Relaxed crystal structures

Cu3SbS4 (P-43m), relaxed in HSE06:
{"group": "P-43m", "cell": {"a": 5.777}, "sites": [["Cu", "3c", 0, 0.5, 0.5], ["Sb", "1b", 0.5, 0.5, 0.5], ["S", "4e", 0.2656, 0.2656, 0.2656]]}

Cu4MgS3 (P-43m), relaxed in HSE06:
{"group": "P-43m", "cell": {"a": 5.01}, "sites": [["S", "3c", 0, 0.5, 0.5], ["Mg", "1b", 0.5, 0.5, 0.5], ["Cu", "4e", 0.1831, 0.1831, 0.1831]]}

Cu4HfS3 (P-43m), relaxed in HSE06:
{"group": "P-43m", "cell": {"a": 5.072}, "sites": [["S", "3c", 0, 0.5, 0.5], ["Hf", "1b", 0.5, 0.5, 0.5], ["Cu", "4e", 0.1746, 0.1746, 0.1746]]}
